Relaxed structures from a DFT study of Al3Sc (Pm-3m)

They can include metastable forms and reference structures, such as a clean host or a free molecule. Learned potentials proposed many of the starting structures, and made any amorphous part.

A crystal (Al3Sc), relaxed in rev-vdW-DF2:
{"group": "Pm-3m", "cell": {"a": 4.094}, "sites": [["Al", "3c", 0, 0.5, 0.5], ["Sc", "1a", 0, 0, 0]]}

A crystal (Al3Sc), relaxed in r2SCAN+rVV10:
{"group": "Pm-3m", "cell": {"a": 4.081}, "sites": [["Al", "3c", 0, 0.5, 0.5], ["Sc", "1a", 0, 0, 0]]}

A crystal (Al3Sc), relaxed in optB88-vdW:
{"group": "Pm-3m", "cell": {"a": 4.103}, "sites": [["Al", "3c", 0, 0.5, 0.5], ["Sc", "1a", 0, 0, 0]]}

A crystal (Al3Sc), relaxed in RPBE:
{"group": "Pm-3m", "cell": {"a": 4.138}, "sites": [["Al", "3c", 0, 0.5, 0.5], ["Sc", "1a", 0, 0, 0]]}
